Relaxed surfaces of CaMg4Au2 (P42/mnm)

Miller indices refer to the conventional cell with roughly a = 8.4 Å, c = 4.5 Å. A slab's termination, or an adsorbate's site, needn't be the most stable one. Unless it was free, the lattice is the bulk crystal's, which may come from another functional.

A (100) slab (16 Au, 8 Ca and 32 Mg atoms), relaxed in r2SCAN:
56
Lattice="4.445 0 0 0 16.6195 0 0 0 31.6395" pbc="T T F"
Ca 0 0.076 7.963
Mg 2.223 5.254 8.348
Mg 2.223 13.643 8.364
Mg 0 11.709 8.744
Mg 0 3.367 8.794
Au 2.223 1.843 9.322
Au 2.223 10.456 9.566
Au 0 5.932 9.789
Au 0 14.301 9.774
Mg 2.223 7.666 10.081
Mg 2.223 15.882 10.365
Mg 0 9.697 10.916
Mg 0 1.432 11.005
Ca 2.223 4.211 11.669
Ca 2.223 12.488 11.754
Mg 0 6.966 12.324
Mg 0 15.274 12.39
Mg 2.223 9.045 12.951
Mg 2.223 0.741 13.06
Au 0 10.626 13.504
Au 0 2.329 13.561
Au 2.223 6.476 13.956
Au 2.223 14.791 13.985
Mg 0 4.921 14.469
Mg 0 13.211 14.475
Mg 2.223 2.812 15.1
Mg 2.223 11.085 15.087
Ca 0 8.311 15.784
Ca 0 -0.001 15.856
Mg 2.223 5.498 16.54
Mg 2.223 13.844 16.552
Mg 0 3.388 17.171
Mg 0 11.718 17.164
Au 2.223 1.833 17.683
Au 2.223 10.139 17.655
Au 0 5.981 18.078
Au 0 14.303 18.135
Mg 2.223 7.569 18.58
Mg 2.223 15.885 18.688
Mg 0 9.655 19.25
Mg 0 1.344 19.316
Ca 2.223 12.442 19.886
Ca 2.223 4.099 19.97
Mg 0 6.878 20.634
Mg 0 15.233 20.724
Mg 2.223 9.047 21.275
Mg 2.223 0.644 21.558
Au 0 2.378 21.85
Au 0 10.628 21.865
Au 2.223 14.473 22.073
Au 2.223 6.467 22.318
Mg 0 4.943 22.845
Mg 0 13.221 22.896
Mg 2.223 3.056 23.292
Mg 2.223 11.287 23.276
Ca 0 8.234 23.677

A (100) slab (8 Au, 4 Ca and 16 Mg atoms), relaxed in r2SCAN with the first 12 atoms held:
28
Lattice="4.445 0 0 0 8.3098 0 0 0 30.9065" pbc="T T F"
Mg 0 3.422 12.284
Au 2.223 1.847 12.779
Au 0 6.002 13.24
Mg 2.223 7.577 13.735
Mg 0 1.352 14.354
Ca 2.223 4.155 15.087
Mg 0 6.958 15.82
Mg 2.223 0.733 16.438
Au 0 2.308 16.934
Au 2.223 6.463 17.395
Mg 0 4.888 17.89
Mg 2.223 2.803 18.509
Mg 0 7.206 7.668
Mg 2.223 0.766 8.052
Au 0 2.021 8.858
Au 2.223 6.465 9.057
Mg 0 4.787 9.38
Mg 2.223 2.781 10.207
Ca 0 8.233 10.982
Mg 2.223 5.492 11.625
Ca 0 8.299 19.218
Mg 2.223 5.562 19.944
Mg 0 3.401 20.564
Au 2.223 1.806 21.138
Au 0 5.996 21.612
Mg 2.223 7.55 22.128
Mg 0 1.215 22.607
Ca 2.223 4.237 22.969

A (211) slab (16 Au, 8 Ca and 32 Mg atoms), relaxed in r2SCAN:
56
Lattice="9.4239 0 0 -4.1932 11.4238 0 0 0 25.5068" pbc="T T F"
Mg 1.741 11.093 7.48
Mg 3.69 8.537 7.801
Au 4.575 1.922 7.962
Mg 2.285 3.332 8.064
Mg 1.726 6.375 8.342
Au 0.126 1.776 8.454
Mg -0.571 4.416 8.525
Mg -1.18 7.589 8.493
Ca 5.211 5.362 8.708
Ca -1.664 11.141 8.682
Au 1.174 8.956 8.959
Mg 6.958 2.207 9.194
Au 5.878 8.62 9.313
Mg 4.266 10.928 9.435
Mg 3.97 2.475 10.454
Au 2.576 4.846 10.462
Mg 1.434 11.215 10.597
Au 7.295 4.405 10.837
Mg 0.139 6.021 11.009
Mg -0.395 9.038 11.227
Ca 3.144 8.056 11.332
Ca 0.507 2.345 11.393
Mg 6.718 7.07 11.37
Mg -3.312 10.134 11.594
Au 3.174 0.251 11.825
Mg 4.84 4.93 12.065
Au 3.698 11.338 12.156
Mg 6.414 2.253 12.333
Mg 1.951 5.151 13.174
Mg 3.525 2.473 13.441
Au 0.473 7.49 13.351
Au 5.19 7.153 13.682
Mg -1.94 8.693 13.913
Mg 1.647 0.334 14.137
Ca -1.566 5.058 14.114
Ca 1.028 10.771 14.175
Mg 4.567 9.789 14.279
Mg 8.225 1.383 14.497
Au 1.069 2.998 14.67
Mg 2.738 7.612 14.909
Au 5.789 2.557 15.045
Mg 4.395 4.928 15.053
Mg -0.095 7.899 16.072
Au -1.706 10.207 16.194
Mg 1.406 5.196 16.312
Au 2.997 9.871 16.548
Ca 3.153 2.041 16.798
Ca 5.835 7.686 16.825
Mg -0.489 2.988 16.981
Mg -4.072 11.239 17.014
Au -1.185 5.627 17.053
Mg 6.639 1.028 17.165
Mg 6.08 4.071 17.443
Au 3.79 5.481 17.544
Mg 0.481 10.29 17.705
Mg 2.431 7.734 18.027

A (310) slab (16 Au, 8 Ca and 32 Mg atoms), relaxed in r2SCAN:
56
Lattice="4.445 0 0 0 26.2778 0 0 0 25.2397" pbc="T T F"
Mg 2.223 7.775 7.731
Au 2.223 0.399 7.975
Mg 2.223 20.924 8.297
Mg 0 25.146 8.341
Mg 0 19.01 8.568
Mg 0 6.05 8.715
Mg 2.223 10.572 8.78
Mg 0 12.932 8.768
Au 0 22.347 8.778
Ca 0 2.447 8.89
Au 0 8.814 8.909
Ca 2.223 15.876 9.025
Au 2.223 4.834 9.741
Mg 2.223 23.418 9.848
Au 2.223 18.76 10.081
Mg 2.223 0.104 10.542
Mg 0 10.682 10.939
Mg 2.223 12.913 10.915
Au 0 14.674 10.856
Mg 0 17.418 11.102
Ca 2.223 7.802 11.167
Mg 0 4.925 11.415
Ca 0 21.065 11.513
Mg 2.223 2.797 11.62
Mg 0 24.642 11.576
Au 0 1.133 11.784
Mg 2.223 15.514 12.396
Au 2.223 10.783 12.628
Au 2.223 23.378 12.611
Mg 2.223 18.648 12.844
Au 0 6.75 13.456
Mg 2.223 5.086 13.62
Mg 0 9.519 13.664
Ca 0 13.096 13.727
Mg 0 2.958 13.824
Ca 2.223 0.081 14.073
Mg 0 16.743 14.138
Mg 2.223 21.248 14.325
Mg 0 23.479 14.301
Au 0 19.487 14.384
Mg 2.223 7.78 14.698
Au 2.223 15.401 15.159
Mg 2.223 10.743 15.391
Au 2.223 3.049 15.499
Ca 2.223 18.285 16.215
Au 0 25.347 16.331
Ca 0 5.437 16.35
Mg 0 1.833 16.525
Au 0 11.814 16.461
Mg 0 21.229 16.472
Mg 2.223 23.589 16.459
Mg 0 15.151 16.672
Mg 0 9.015 16.898
Mg 2.223 13.237 16.943
Au 2.223 7.484 17.265
Mg 2.223 0.109 17.508

A (221) slab (20 Au, 10 Ca and 40 Mg atoms), relaxed in r2SCAN with the first 21 atoms held:
70
Lattice="11.7518 0 0 5.8759 10.6564 0 0 0 27.003" pbc="T T F"
Mg 10.288 10.649 11.551
Mg 13.216 10.649 11.551
Au 5.876 2.268 12.14
Ca 11.752 7.417 12.412
Au 11.752 1.909 12.684
Mg 10.288 4.184 13.272
Mg 13.216 4.184 13.272
Mg 2.5 1.275 13.642
Mg 9.251 1.275 13.642
Mg 8.376 6.609 13.633
Mg 15.127 6.609 13.633
Ca 5.876 9.271 13.637
Au 9.14 9.271 13.637
Au 14.364 9.271 13.637
Mg 4.412 3.701 14.002
Mg 7.34 3.701 14.002
Au 5.876 5.976 14.591
Ca 5.876 0.468 14.863
Au 11.752 5.617 15.135
Mg 10.288 7.892 15.723
Mg 13.216 7.892 15.723
Ca 11.752 0.222 7.936
Au 5.876 5.041 8.301
Mg 4.379 7.346 8.394
Mg 7.373 7.346 8.394
Mg 3.239 4.426 8.585
Mg 8.513 4.426 8.585
Mg 9.33 9.912 8.58
Mg 14.173 9.912 8.58
Au 2.554 1.788 8.902
Au 9.198 1.788 8.902
Ca 5.876 1.917 8.943
Mg 10.288 6.979 9.071
Mg 13.215 6.979 9.071
Au 11.752 9.233 9.684
Ca 11.752 3.645 10.043
Au 5.876 8.803 10.212
Mg 1.471 0.397 10.935
Mg 10.281 0.397 10.935
Au 9.197 5.57 11.133
Au 14.306 5.57 11.133
Mg 3.374 2.939 11.197
Mg 8.377 2.939 11.197
Ca 5.876 5.543 11.245
Mg 8.413 8.225 11.165
Mg 15.09 8.225 11.165
Ca 11.752 2.303 16.024
Mg 9.264 4.907 16.029
Mg 14.239 4.907 16.029
Au 3.346 2.309 16.135
Au 8.406 2.309 16.135
Mg 8.466 10.304 16.1
Mg 15.037 10.304 16.1
Mg 4.424 7.493 16.463
Mg 7.327 7.493 16.463
Au 5.876 9.817 16.897
Ca 5.876 4.206 17.216
Au 11.752 9.358 17.555
Mg 4.415 0.916 18.227
Mg 7.336 0.916 18.227
Ca 11.752 5.91 18.326
Au 8.683 6.049 18.311
Au 14.821 6.049 18.311
Mg 2.609 3.399 18.662
Mg 9.143 3.399 18.662
Mg 9.385 8.642 18.678
Mg 14.118 8.642 18.678
Mg 1.498 0.49 18.808
Mg 10.254 0.49 18.808
Au 11.752 2.765 18.97

A (701) slab (36 Au, 18 Ca and 72 Mg atoms), relaxed in r2SCAN:
126
Lattice="8.3098 0 0 0 32.2058 0 0 0 25.3422" pbc="T T F"
Mg 4.946 27.31 7.601
Mg 7.686 11.104 7.746
Mg 0.781 13.717 7.92
Mg 3.345 29.801 7.9
Ca 8.115 32.137 7.939
Au 6.562 25.239 8.146
Au 5.965 9.089 8.167
Mg 3.225 9.048 8.347
Mg 5.597 6.519 8.395
Mg 6.872 22.656 8.393
Mg 0.944 25.208 8.362
Mg 7.365 16.003 8.637
Au 6.16 29.715 8.732
Mg 2.754 1.979 8.787
Au 1.852 11.341 8.788
Au 6.404 13.474 8.828
Mg 1.219 18.01 8.815
Au 2.555 27.328 8.82
Mg 4.853 32.111 8.859
Ca 4.333 20.219 9.005
Ca 8.183 4.153 9.064
Mg 3.482 13.527 9.326
Mg 0.746 29.322 9.458
Mg 5.34 11.15 9.628
Au 2.26 31.626 9.624
Mg 6.951 27.27 9.735
Au 1.594 15.509 9.798
Mg 1.311 22.336 9.832
Mg 4.871 3.867 9.862
Mg 2.876 6.231 9.875
Mg 7.625 20.038 9.887
Ca 4.192 24.748 9.933
Au 6.512 1.681 9.971
Ca 8.304 8.606 9.984
Au 6.066 17.812 10.082
Mg 3.43 17.399 10.658
Au 1.906 19.784 10.728
Mg 0.754 1.399 10.849
Au 2.312 3.717 10.819
Mg 5.605 15.187 10.838
Au 6.454 5.934 10.917
Mg 4.921 8.285 10.897
Au 6.018 22.045 10.911
Mg 7.554 24.373 10.915
Mg 6.91 31.277 10.893
Ca 0.017 12.854 11.07
Mg 1.311 26.681 11.12
Ca 4.174 28.988 11.076
Mg 2.811 10.582 11.152
Mg 3.422 21.858 11.87
Mg 0.741 5.751 11.96
Au 2.369 7.986 11.981
Au 1.797 24.082 11.961
Mg 6.875 3.431 12.102
Au 6.403 10.289 12.078
Mg 5.562 19.54 12.056
Au 6.059 26.365 12.141
Ca 4.176 1.065 12.187
Mg 4.832 12.605 12.248
Mg 2.726 14.845 12.234
Ca 0.016 17.125 12.151
Mg 1.444 30.959 12.212
Mg 7.627 28.687 12.317
Mg 3.473 26.067 13.025
Mg 6.881 7.703 13.108
Mg 0.677 9.943 13.094
Mg 5.599 23.794 13.13
Ca 4.171 5.423 13.191
Mg 2.72 19.117 13.24
Ca 0.021 21.483 13.156
Au 1.904 28.388 13.202
Mg 1.407 3.008 13.286
Au 2.248 12.259 13.264
Au 6.524 14.562 13.361
Mg 4.896 16.797 13.383
Au 5.952 30.671 13.381
Mg 7.577 0.69 13.473
Mg 6.966 11.966 14.19
Mg 5.466 28.073 14.222
Ca 4.172 9.694 14.272
Ca 0.019 25.765 14.266
Au 1.863 0.502 14.432
Mg 0.766 14.263 14.446
Au 2.299 16.614 14.425
Mg 2.755 23.477 14.449
Mg 3.399 30.38 14.427
Mg 1.45 7.361 14.504
Au 6.466 18.831 14.523
Mg 4.909 21.149 14.493
Au 6.061 2.764 14.614
Mg 7.585 5.149 14.684
Au 1.911 4.736 15.26
Ca 4.149 13.942 15.359
Au 2.357 20.867 15.371
Ca 0.037 30.005 15.41
Mg 5.466 0.212 15.51
Mg 3.47 2.51 15.455
Au 5.749 7.039 15.544
Mg 7.031 16.317 15.467
Mg 0.716 18.681 15.481
Mg 2.796 27.484 15.607
Mg 1.185 11.398 15.715
Au 6.415 23.128 15.718
Mg 4.901 25.431 15.884
Mg 7.637 9.021 16.017
Ca 0.178 2.329 16.337
Ca 4.028 18.395 16.278
Mg 5.374 4.537 16.528
Au 2.249 9.074 16.515
Mg 0.698 22.643 16.484
Au 6.71 27.425 16.522
Au 6.006 11.207 16.554
Mg 6.909 20.569 16.555
Au 2.005 25.039 16.611
Mg 3.21 6.544 16.705
Mg 1.442 16.028 16.947
Mg 2.717 32.098 16.949
Mg 7.38 13.5 16.995
Mg 5.099 29.546 16.98
Au 1.811 13.458 17.175
Au 2.407 29.515 17.196
Mg 4.936 8.831 17.423
Ca 3.96 22.617 17.403
Mg 7.5 24.952 17.443
Mg 3.531 11.444 17.596
Mg 0.791 27.444 17.741

A (210) slab (12 Au, 6 Ca and 24 Mg atoms), relaxed in r2SCAN with the first 17 atoms held:
42
Lattice="4.445 0 0 0 18.5812 0 0 0 26.3748" pbc="T T F"
Mg 2.223 4.314 11.171
Au 2.223 12.387 11.226
Au 0 2.684 11.432
Mg 0 18.53 11.731
Ca 0 14.865 12.052
Mg 0 11.2 12.374
Au 0 8.465 12.672
Mg 2.223 6.834 12.933
Au 2.223 17.343 12.878
Mg 0 4.693 13.312
Ca 2.223 1.858 13.91
Mg 2.223 9.612 13.859
Mg 2.223 12.686 13.962
Mg 0 17.604 14.508
Au 2.223 4.954 14.942
Mg 2.223 15.463 14.887
Au 0 13.833 15.149
Au 2.223 1.505 7.807
Mg 0 7.239 7.967
Mg 0 0.025 8.432
Ca 0 3.655 8.482
Au 2.223 6.267 9.175
Mg 2.223 14.27 9.171
Au 0 15.835 9.228
Mg 0 12.305 9.62
Mg 2.223 17.066 10.121
Mg 2.223 1.509 10.382
Ca 2.223 9.227 10.406
Mg 0 6.469 10.789
Mg 0 11.077 15.442
Ca 0 7.441 15.661
Mg 0 3.868 16.218
Au 0 1.085 16.327
Au 2.223 9.984 16.644
Mg 2.223 18.007 16.647
Mg 0 15.807 17.033
Ca 2.223 12.962 17.272
Mg 2.223 2.231 17.44
Mg 2.223 5.33 17.701
Mg 0 10.007 18.211
Au 0 6.698 18.448
Mg 2.223 8.137 18.698

A (111) slab (24 Au, 12 Ca and 48 Mg atoms), relaxed in r2SCAN:
84
Lattice="9.4239 0 0 -4.1932 18.3755 0 0 0 25.6549" pbc="T T F"
Mg 5.937 0.787 7.818
Mg 7.804 3.168 7.89
Mg 5.986 12.265 7.902
Mg 4.031 9.892 7.987
Ca -4.19 18.367 8.03
Mg 1.106 11.491 8.188
Mg 2.949 2.102 8.347
Mg 5.791 5.672 8.288
Mg 3.836 14.95 8.283
Au 3.505 12.374 9.046
Au 5.312 3.155 9.097
Au -1.191 12.288 9.297
Au 2.661 17.15 9.3
Au 0.56 2.791 9.385
Au 4.479 7.702 9.425
Ca 0.467 14.827 9.4
Ca 2.439 5.406 9.529
Au -2.099 16.777 9.715
Au 0.034 7.422 9.878
Mg 2.189 9.003 10.14
Mg -3.002 14.25 10.057
Mg 0.152 18.223 10.113
Mg -1.025 4.965 10.17
Mg -0.699 9.969 10.578
Mg 6.861 7.654 10.654
Mg 1.467 0.742 10.926
Mg 4.864 16.757 10.899
Ca 7.34 1.65 11.126
Ca 5.204 10.878 11.184
Mg 1.686 11.844 11.178
Mg 3.787 2.624 11.349
Mg 5.538 4.928 11.272
Mg 3.546 14.071 11.267
Mg -1.193 12.791 11.908
Mg 1.962 16.725 11.907
Mg 0.866 3.58 12.04
Mg 3.965 7.489 12.054
Au 1.092 14.192 12.55
Au 3.154 4.943 12.763
Ca 0.519 7.102 12.827
Au 2.651 9.771 12.803
Au 5.814 13.742 12.799
Ca -1.578 16.29 12.827
Au 4.648 0.462 12.856
Au 7.81 4.433 12.852
Au 7.308 9.261 12.892
Au 9.37 0.012 13.105
Mg 6.496 6.715 13.601
Mg 0.172 10.624 13.615
Mg 2.231 1.413 13.747
Mg 4.306 15.855 13.748
Mg 6.674 11.58 14.306
Mg 6.915 0.133 14.388
Mg 4.924 9.276 14.383
Mg 8.776 2.36 14.477
Ca 5.257 3.326 14.471
Ca 3.122 12.554 14.529
Mg -0.43 13.462 14.729
Mg 1.405 15.822 14.756
Mg 3.601 6.55 15.001
Mg 1.736 4.235 15.077
Mg -1.151 5.201 15.515
Mg 2.062 9.239 15.485
Mg 6.116 14.356 15.542
Mg -0.154 18.33 15.598
Au 1.004 6.782 15.777
Au -1.057 15.803 15.94
Ca -1.402 8.798 16.126
Au 5.983 6.502 16.23
Au 0.477 11.413 16.27
Ca -3.623 17.753 16.255
Au 2.229 1.916 16.358
Au 3.607 15.43 16.354
Au 6.957 1.83 16.609
Au 5.15 11.049 16.558
Mg -1.912 12.101 17.308
Mg 4.671 8.532 17.367
Mg 2.432 17.63 17.372
Mg -0.069 2.713 17.467
Ca 1.035 14.213 17.624
Mg 6.43 4.312 17.668
Mg 4.475 1.939 17.753
Mg 2.657 11.036 17.764
Mg 4.524 13.417 17.837

A (201) slab (16 Au, 8 Ca and 32 Mg atoms), relaxed in r2SCAN:
56
Lattice="8.3098 0 0 0 12.169 0 0 0 26.7147" pbc="T T F"
Mg 7.589 6.86 7.502
Mg 6.84 9.912 7.499
Au 6.566 0.319 8.194
Ca 0.019 3.247 8.394
Au 1.589 6.05 8.525
Mg 1.285 8.834 8.491
Mg 0.897 11.957 8.464
Mg 4.786 2.253 8.885
Mg 5.477 5.4 8.989
Au 6.028 8.091 9.348
Ca 4.222 11.01 9.68
Au 2.307 1.636 9.811
Mg 3.447 7.45 9.974
Mg 2.89 4.312 10.141
Mg 7.594 10.061 10.502
Mg 6.94 0.984 10.687
Au 6.425 3.657 10.871
Ca 8.308 6.453 11.076
Au 1.889 9.387 11.144
Mg 1.315 12.051 11.631
Mg 0.752 2.962 11.7
Mg 5.513 8.616 12.008
Mg 4.88 5.605 12.078
Au 6.052 11.303 12.452
Ca 4.148 2.05 12.628
Au 2.35 4.901 12.818
Mg 3.448 10.677 13.049
Mg 2.775 7.643 13.105
Mg 6.93 4.133 13.609
Mg 7.603 1.099 13.666
Au 6.505 6.875 13.897
Ca 8.303 9.726 14.086
Au 1.897 0.473 14.263
Mg 0.725 6.17 14.636
Mg 1.358 3.16 14.707
Mg 4.907 8.814 15.014
Mg 5.47 11.893 15.083
Au 6.043 2.389 15.57
Ca 4.153 5.323 15.639
Au 2.27 8.119 15.844
Mg 2.785 10.792 16.028
Mg 3.439 1.714 16.213
Mg 7.045 7.464 16.574
Mg 7.602 4.326 16.74
Au 6.462 10.14 16.904
Ca 0.067 0.766 17.034
Au 1.873 3.684 17.366
Mg 1.322 6.376 17.726
Mg 0.631 9.523 17.83
Mg 5.44 2.941 18.224
Au 5.744 5.725 18.19
Ca 4.174 8.529 18.321
Mg 5.052 11.988 18.251
Au 2.411 11.457 18.521
Mg 2.685 1.863 19.216
Mg 3.435 4.916 19.213

A (221) slab (40 Au, 20 Ca and 80 Mg atoms), relaxed in r2SCAN:
140
Lattice="12.169 0 0 0.8202 20.5821 0 0 0 27.2748" pbc="T T F"
Ca 0.196 0.121 7.998
Au 8.068 17.93 8.244
Au 1.641 7.548 8.351
Mg 10.817 17.713 8.365
Mg 9.379 20.317 8.381
Mg 4.343 7.353 8.514
Mg 2.893 9.99 8.501
Mg 8.799 15.339 8.548
Mg 1.833 17.242 8.548
Mg 9.88 2.659 8.58
Mg 2.326 4.93 8.616
Mg 7.538 6.796 8.627
Mg 12.005 9.543 8.618
Mg 4.086 13.029 8.578
Mg 6.225 19.906 8.553
Au 6.674 13.696 8.94
Mg 11.885 14.953 8.939
Ca 5.311 16.449 8.924
Mg 6.818 2.083 8.991
Au 0.344 3.08 8.99
Ca 11.083 6.014 8.985
Au 9.476 8.645 8.995
Mg 1.133 12.386 9.04
Au 3.601 19.235 8.953
Mg 5.42 4.625 9.075
Au 8.1 4.378 9.733
Au 2.345 14.805 9.679
Ca 9.71 12.051 10.013
Ca 3.182 1.754 10.078
Au 11.369 19.702 10.238
Au 4.804 9.338 10.385
Mg 7.545 9.19 10.813
Mg 6.134 11.755 10.767
Mg 11.81 1.486 11.049
Au 10.158 15.181 11.025
Mg 1.88 19.495 11.025
Au 6.086 0.489 11.066
Mg 8.803 1.099 11.128
Au 3.671 4.902 11.14
Au 0.441 10.754 11.103
Mg 12.116 17.156 11.095
Mg 5.641 6.851 11.201
Mg 3.139 11.381 11.168
Mg 7.457 14.717 11.214
Ca 8.508 18.139 11.189
Mg 5.027 19.06 11.226
Mg 0.963 4.377 11.274
Ca 2.057 7.811 11.297
Mg 10.767 8.73 11.273
Mg 4.359 14.171 11.509
Mg 10.052 3.855 11.605
Mg 8.65 6.416 11.567
Mg 2.948 16.733 11.56
Au 5.646 16.546 12.146
Au 11.337 6.225 12.216
Ca 0.795 13.869 12.324
Ca 6.49 3.564 12.378
Au 8.13 11.194 12.632
Au 1.645 0.915 12.844
Mg 4.38 0.748 13.246
Mg 10.858 11.041 13.207
Mg 9.447 13.582 13.188
Mg 2.977 3.306 13.265
Mg 7.376 0.254 13.533
Mg 10.644 16.386 13.497
Mg 4.169 6.133 13.647
Ca 5.281 9.622 13.637
Mg 1.728 10.533 13.602
Au 3.69 12.501 13.616
Mg 6.394 13.11 13.628
Au 1.145 17.127 13.619
Ca 11.776 19.913 13.637
Au 9.417 2.117 13.656
Au 6.872 6.743 13.659
Mg 8.835 8.711 13.673
Mg 3.186 18.99 13.741
Mg 12.088 2.857 13.778
Mg 7.585 15.938 14.01
Mg 6.182 18.495 14.028
Mg 1.115 5.662 14.087
Mg 11.873 8.203 14.067
Au 8.918 18.329 14.431
Au 2.432 8.05 14.642
Ca 4.072 15.68 14.897
Ca 9.767 5.375 14.95
Au 4.917 2.698 15.128
Au 11.394 13.019 15.059
Mg 7.615 2.511 15.715
Mg 1.912 12.828 15.708
Mg 12.68 15.388 15.67
Mg 6.203 5.073 15.766
Mg 5.535 0.184 16.049
Mg 11.964 10.514 16.002
Ca 8.505 11.433 15.978
Mg 9.599 14.867 16.001
Ca 2.054 1.105 16.086
Mg 3.105 4.527 16.06
Mg 7.423 7.863 16.107
Mg 4.921 12.392 16.074
Au 6.891 14.341 16.135
Mg 1.759 18.145 16.146
Mg 10.615 2.088 16.18
Au 0.404 4.063 16.249
Au 10.121 8.489 16.172
Mg 10.921 17.758 16.226
Au 4.477 18.754 16.209
Mg 9.502 20.331 16.25
Mg 4.428 7.489 16.508
Mg 3.017 10.054 16.462
Au 5.759 9.905 16.89
Au 12.182 20.124 17.037
Ca 7.38 17.49 17.197
Ca 0.852 7.192 17.262
Au 2.462 14.866 17.542
Au 8.218 4.439 17.596
Mg 9.43 6.858 18.235
Mg 5.142 14.618 18.2
Au 6.961 0.009 18.322
Mg 10.846 4.29 18.336
Au 3.888 5.547 18.335
Au 1.086 10.599 18.28
Ca 11.649 13.23 18.29
Au 10.218 16.164 18.284
Mg 3.744 17.161 18.283
Ca 5.251 2.795 18.351
Mg 3.024 12.448 18.648
Mg 8.729 2.002 18.727
Mg 1.763 3.904 18.727
Mg 6.476 6.215 18.697
Mg 10.726 9.701 18.656
Mg 8.236 14.314 18.659
Mg 0.683 16.585 18.694
Mg 5.157 19.92 18.722
Mg 7.669 9.254 18.774
Mg 6.22 11.891 18.76
Mg 11.914 1.531 18.91
Au 8.921 11.696 18.924
Mg 2.003 19.509 18.894
Au 2.494 1.314 19.031
Ca 10.366 19.122 19.276
